Relaxed structures from a DFT study of CH3CH(CH3)CH(CH3)CH3 adsorbed on Ru/Si-terminated CsCl-type RuSi(110)

They can include metastable forms and reference structures, such as a clean host or a free molecule. Learned potentials proposed many of the starting structures, and made any amorphous part.

A slab (C6H14Ru32Si32), relaxed in rev-vdW-DF2 with the first 32 atoms held:
84
Lattice="10.1525 0 0 -3.3842 9.5719 0 0 0 25" pbc="T T F"
Ru 0.846 1.196 6
Si 3.384 1.196 6
Ru 5.922 1.196 6
Si 8.46 1.196 6
Si 0 3.59 6
Ru 2.538 3.59 6
Si 5.076 3.59 6
Ru 7.614 3.59 6
Ru -0.846 5.982 6
Si 1.692 5.982 6
Ru 4.23 5.982 6
Si 6.768 5.982 6
Si -1.692 8.375 6
Ru 0.846 8.375 6
Si 3.384 8.375 6
Ru 5.922 8.375 6
Si 0 0 8.072
Ru 2.538 0 8.072
Si 5.076 0 8.072
Ru 7.614 0 8.072
Ru -0.846 2.393 8.072
Si 1.692 2.393 8.072
Ru 4.23 2.393 8.072
Si 6.768 2.393 8.072
Si -1.692 4.786 8.072
Ru 0.846 4.786 8.072
Si 3.384 4.786 8.072
Ru 5.922 4.786 8.072
Ru -2.538 7.179 8.072
Si 0 7.179 8.072
Ru 2.538 7.179 8.072
Si 5.076 7.179 8.072
Ru 0.845 1.199 10.088
Ru 5.917 1.202 10.096
Ru 2.544 3.587 10.097
Ru 7.601 3.598 10.101
Ru -0.845 5.978 10.091
Ru 4.242 5.973 10.101
Ru 0.85 8.374 10.089
Ru 5.919 8.375 10.09
Si 3.382 1.194 10.183
Si 8.463 1.195 10.183
Si 0 3.589 10.184
Si 5.075 3.589 10.189
Si 1.689 5.984 10.185
Si 6.771 5.984 10.189
Si -1.692 8.376 10.176
Si 3.382 8.377 10.182
Ru 7.611 0.002 12.126
Ru 4.223 2.382 12.141
Ru 9.303 2.397 12.125
Ru 0.848 4.782 12.13
Ru -2.531 7.189 12.124
Ru 2.543 7.177 12.126
Ru -0.85 9.565 12.123
Si 6.773 2.385 12.225
Si 3.372 4.79 12.227
Ru 5.925 4.789 12.163
Si 5.085 7.201 12.248
Si -0.001 0.004 12.287
Si 1.676 2.378 12.27
Si -1.678 4.796 12.263
Si 0.006 7.178 12.284
Si 1.686 9.556 12.278
H 5.82 4.736 14.383
H 4.383 2.661 14.573
H 6.961 2.417 15.083
H 4.963 6.946 15.274
H 3.729 5.681 15.394
H 7.325 6.496 15.372
C 5.805 4.949 15.503
C 4.231 2.938 15.642
H 8 4.865 15.554
H 3.344 3.584 15.687
C 4.718 5.99 15.762
C 7.174 5.521 15.863
C 6.662 2.607 16.128
H 4.003 2.004 16.177
C 5.497 3.599 16.193
H 6.368 1.639 16.562
H 7.549 2.962 16.669
H 4.634 6.183 16.845
H 7.25 5.679 16.953
H 5.313 3.84 17.261

A slab (C6H14Ru32Si32), relaxed in rev-vdW-DF2 with the first 32 atoms held:
84
Lattice="10.1525 0 0 -3.3842 9.5719 0 0 0 25" pbc="T T F"
Ru 0.846 1.196 6
Si 3.384 1.196 6
Ru 5.922 1.196 6
Si 8.46 1.196 6
Si 0 3.59 6
Ru 2.538 3.59 6
Si 5.076 3.59 6
Ru 7.614 3.59 6
Ru -0.846 5.982 6
Si 1.692 5.982 6
Ru 4.23 5.982 6
Si 6.768 5.982 6
Si -1.692 8.375 6
Ru 0.846 8.375 6
Si 3.384 8.375 6
Ru 5.922 8.375 6
Si 0 0 8.072
Ru 2.538 0 8.072
Si 5.076 0 8.072
Ru 7.614 0 8.072
Ru -0.846 2.393 8.072
Si 1.692 2.393 8.072
Ru 4.23 2.393 8.072
Si 6.768 2.393 8.072
Si -1.692 4.786 8.072
Ru 0.846 4.786 8.072
Si 3.384 4.786 8.072
Ru 5.922 4.786 8.072
Ru -2.538 7.179 8.072
Si 0 7.179 8.072
Ru 2.538 7.179 8.072
Si 5.076 7.179 8.072
Ru 0.843 1.197 10.088
Ru 5.926 1.197 10.092
Ru 2.537 3.592 10.09
Ru 7.601 3.599 10.101
Ru -0.852 5.985 10.095
Ru 4.243 5.974 10.101
Ru 0.848 8.372 10.089
Ru 5.926 8.371 10.097
Si 3.384 1.195 10.177
Si 8.461 1.196 10.184
Si 0.003 3.587 10.183
Si 5.075 3.586 10.189
Si 1.69 5.984 10.182
Si 6.768 5.984 10.189
Si -1.69 8.377 10.183
Si 3.382 8.377 10.185
Ru 2.542 0.005 12.123
Ru 7.618 -0.001 12.13
Ru 4.222 2.382 12.124
Ru 9.302 2.394 12.124
Ru 0.843 4.789 12.127
Ru -2.53 7.189 12.139
Ru 2.542 7.175 12.126
Si -1.683 4.784 12.225
Si 3.366 4.771 12.246
Ru 5.92 4.782 12.163
Si 5.071 7.19 12.23
Si 0.008 0.018 12.273
Si 1.687 2.391 12.286
Si 6.764 2.376 12.262
Si 0.013 7.189 12.279
Si 1.694 9.566 12.284
H 5.913 4.874 14.381
H 7.428 6.883 14.618
H 8.458 4.481 15.07
H 4.676 2.896 15.329
H 3.54 5.013 15.267
H 4.378 6.569 15.401
H 6.432 2.736 15.524
C 5.697 4.807 15.499
C 7.136 6.912 15.692
C 5.557 3.324 15.835
C 4.378 5.53 15.761
H 6.255 7.564 15.772
C 8.187 4.682 16.12
C 6.89 5.491 16.207
H -2.186 7.391 16.23
H 8.117 3.715 16.637
H -1.131 5.243 16.57
H 4.166 5.543 16.843
H 5.42 3.187 16.921
H 6.604 5.566 17.277

A slab (C6H14Ru32Si32), relaxed in rev-vdW-DF2 with the first 32 atoms held:
84
Lattice="10.1525 0 0 -3.3842 9.5719 0 0 0 25" pbc="T T F"
Ru 0.846 1.196 6
Si 3.384 1.196 6
Ru 5.922 1.196 6
Si 8.46 1.196 6
Si 0 3.59 6
Ru 2.538 3.59 6
Si 5.076 3.59 6
Ru 7.614 3.59 6
Ru -0.846 5.982 6
Si 1.692 5.982 6
Ru 4.23 5.982 6
Si 6.768 5.982 6
Si -1.692 8.375 6
Ru 0.846 8.375 6
Si 3.384 8.375 6
Ru 5.922 8.375 6
Si 0 0 8.072
Ru 2.538 0 8.072
Si 5.076 0 8.072
Ru 7.614 0 8.072
Ru -0.846 2.393 8.072
Si 1.692 2.393 8.072
Ru 4.23 2.393 8.072
Si 6.768 2.393 8.072
Si -1.692 4.786 8.072
Ru 0.846 4.786 8.072
Si 3.384 4.786 8.072
Ru 5.922 4.786 8.072
Ru -2.538 7.179 8.072
Si 0 7.179 8.072
Ru 2.538 7.179 8.072
Si 5.076 7.179 8.072
Ru 0.844 1.2 10.089
Ru 5.918 1.202 10.097
Ru 2.545 3.586 10.096
Ru 7.602 3.597 10.101
Ru -0.846 5.979 10.09
Ru 4.243 5.973 10.101
Ru 0.849 8.375 10.088
Ru 5.918 8.375 10.091
Si 3.381 1.194 10.183
Si 8.463 1.194 10.185
Si 0.001 3.588 10.182
Si 5.076 3.588 10.189
Si 1.689 5.984 10.183
Si 6.769 5.985 10.189
Si -1.692 8.376 10.176
Si 3.384 8.375 10.183
Ru 7.609 0 12.129
Ru 4.221 2.384 12.141
Ru 9.303 2.396 12.126
Ru 0.849 4.782 12.126
Ru -2.532 7.189 12.124
Ru 2.542 7.178 12.124
Ru -0.851 9.565 12.122
Si 6.774 2.382 12.226
Si -1.675 4.801 12.25
Si 3.374 4.789 12.222
Ru 5.924 4.79 12.162
Si 10.149 0.004 12.284
Si 1.677 2.381 12.276
Si 0.004 7.179 12.286
Si 5.081 7.195 12.266
Si 1.683 9.553 12.271
H 5.904 4.656 14.39
H 4.345 2.681 14.566
H 3.367 5.107 15.064
H 8.263 4.401 15.284
H 7.366 2.875 15.369
H 7.207 6.556 15.401
C 6.113 4.682 15.51
C 4.604 2.622 15.649
H 5.457 6.778 15.591
H 5.454 1.934 15.743
C 7.403 3.903 15.759
C 6.307 6.149 15.89
C 3.622 4.879 16.113
H 3.737 2.168 16.153
C 4.891 4.024 16.194
H 2.766 4.34 16.546
H 3.723 5.833 16.647
H 7.607 3.85 16.842
H 6.442 6.248 16.98
H 5.164 3.918 17.264

A slab (C6H14Ru32Si32), relaxed in rev-vdW-DF2 with the first 32 atoms held:
84
Lattice="10.1525 0 0 -3.3842 9.5719 0 0 0 25" pbc="T T F"
Ru 0.846 1.196 6
Si 3.384 1.196 6
Ru 5.922 1.196 6
Si 8.46 1.196 6
Si 0 3.59 6
Ru 2.538 3.59 6
Si 5.076 3.59 6
Ru 7.614 3.59 6
Ru -0.846 5.982 6
Si 1.692 5.982 6
Ru 4.23 5.982 6
Si 6.768 5.982 6
Si -1.692 8.375 6
Ru 0.846 8.375 6
Si 3.384 8.375 6
Ru 5.922 8.375 6
Si 0 0 8.072
Ru 2.538 0 8.072
Si 5.076 0 8.072
Ru 7.614 0 8.072
Ru -0.846 2.393 8.072
Si 1.692 2.393 8.072
Ru 4.23 2.393 8.072
Si 6.768 2.393 8.072
Si -1.692 4.786 8.072
Ru 0.846 4.786 8.072
Si 3.384 4.786 8.072
Ru 5.922 4.786 8.072
Ru -2.538 7.179 8.072
Si 0 7.179 8.072
Ru 2.538 7.179 8.072
Si 5.076 7.179 8.072
Ru 0.837 1.201 10.098
Ru 5.935 1.19 10.1
Ru 2.541 3.587 10.089
Ru 7.622 3.583 10.099
Ru -0.85 5.984 10.089
Ru 4.235 5.982 10.091
Ru 0.845 8.379 10.089
Ru 5.91 8.385 10.101
Si 3.383 1.198 10.184
Si 8.462 1.198 10.188
Si 0.003 3.593 10.184
Si 5.074 3.592 10.185
Si 1.692 5.983 10.175
Si 6.769 5.983 10.184
Si -1.69 8.374 10.185
Si 3.382 8.372 10.188
Ru 2.536 0.003 12.128
Ru -0.839 2.4 12.146
Ru 4.232 2.391 12.127
Ru 0.852 4.795 12.121
Ru 5.927 4.785 12.13
Ru 2.531 7.169 12.123
Ru 7.61 7.182 12.128
Si 6.757 2.402 12.229
Si -3.372 9.565 12.23
Ru 4.228 9.571 12.158
Si 1.708 2.406 12.268
Si -1.683 4.806 12.264
Si 3.388 4.784 12.286
Si -0.004 7.181 12.287
Si 5.07 7.162 12.262
Si 1.677 9.562 12.25
H 7.657 0.142 14.296
H 9.196 2.11 14.408
H 6.82 2.109 15.298
H 2.774 8.057 15.259
H 5.396 0.083 15.445
C 7.583 0.119 15.436
C 8.946 2.285 15.484
H 8.89 3.374 15.627
H 5.27 7.809 15.557
H 6.34 9.224 15.563
C 2.863 9.031 15.765
C 7.633 1.605 15.86
C 5.371 8.843 15.92
H -0.353 1.903 16.065
H 2.768 8.854 16.848
H 5.401 8.807 17.021
C 7.352 1.813 17.354
H 6.361 1.436 17.642
H 7.384 2.886 17.597
H 8.107 1.31 17.978

A slab (C6H14Ru32Si32), relaxed in rev-vdW-DF2 with the first 32 atoms held:
84
Lattice="10.1525 0 0 -3.3842 9.5719 0 0 0 25" pbc="T T F"
Ru 0.846 1.196 6
Si 3.384 1.196 6
Ru 5.922 1.196 6
Si 8.46 1.196 6
Si 0 3.59 6
Ru 2.538 3.59 6
Si 5.076 3.59 6
Ru 7.614 3.59 6
Ru -0.846 5.982 6
Si 1.692 5.982 6
Ru 4.23 5.982 6
Si 6.768 5.982 6
Si -1.692 8.375 6
Ru 0.846 8.375 6
Si 3.384 8.375 6
Ru 5.922 8.375 6
Si 0 0 8.072
Ru 2.538 0 8.072
Si 5.076 0 8.072
Ru 7.614 0 8.072
Ru -0.846 2.393 8.072
Si 1.692 2.393 8.072
Ru 4.23 2.393 8.072
Si 6.768 2.393 8.072
Si -1.692 4.786 8.072
Ru 0.846 4.786 8.072
Si 3.384 4.786 8.072
Ru 5.922 4.786 8.072
Ru -2.538 7.179 8.072
Si 0 7.179 8.072
Ru 2.538 7.179 8.072
Si 5.076 7.179 8.072
Ru 0.842 1.197 10.091
Ru 5.927 1.195 10.089
Ru 2.536 3.593 10.089
Ru 7.609 3.596 10.098
Ru -0.859 5.991 10.101
Ru 4.238 5.979 10.098
Ru 0.847 8.372 10.09
Ru 5.934 8.366 10.101
Si 3.385 1.198 10.176
Si 8.46 1.197 10.184
Si 0.002 3.588 10.185
Si 5.074 3.587 10.184
Si 1.693 5.982 10.184
Si 6.767 5.981 10.187
Si -1.69 8.38 10.187
Si 3.382 8.377 10.184
Ru 2.546 0.012 12.122
Ru 4.226 2.386 12.122
Ru 9.302 2.396 12.129
Ru 0.845 4.788 12.127
Ru 5.915 4.78 12.143
Ru 2.539 7.177 12.128
Ru 4.235 9.569 12.127
Si -1.68 4.78 12.231
Ru -2.536 7.182 12.158
Si 5.063 7.183 12.229
Si 0.006 0.021 12.255
Si 5.081 0 12.286
Si 1.69 2.397 12.285
Si 6.761 2.374 12.265
Si 3.371 4.774 12.272
Si 0.014 7.188 12.251
H 7.54 7.116 14.276
H 6.122 5.065 14.455
H -1.242 8.906 15.184
H -1.655 5.248 15.342
C 7.601 7.184 15.416
H -0.373 7.375 15.45
C 6.386 4.935 15.532
H 5.43 7.501 15.511
H 6.395 8.988 15.467
H 6.518 3.856 15.702
C -1.271 7.95 15.732
C 7.651 5.713 15.887
C 6.366 7.961 15.862
H 5.512 5.271 16.111
H -1.205 8.181 16.807
H 6.322 8.031 16.961
C 7.942 5.576 17.388
H 7.979 4.513 17.669
H -1.247 6.027 17.662
H 7.155 6.051 17.994
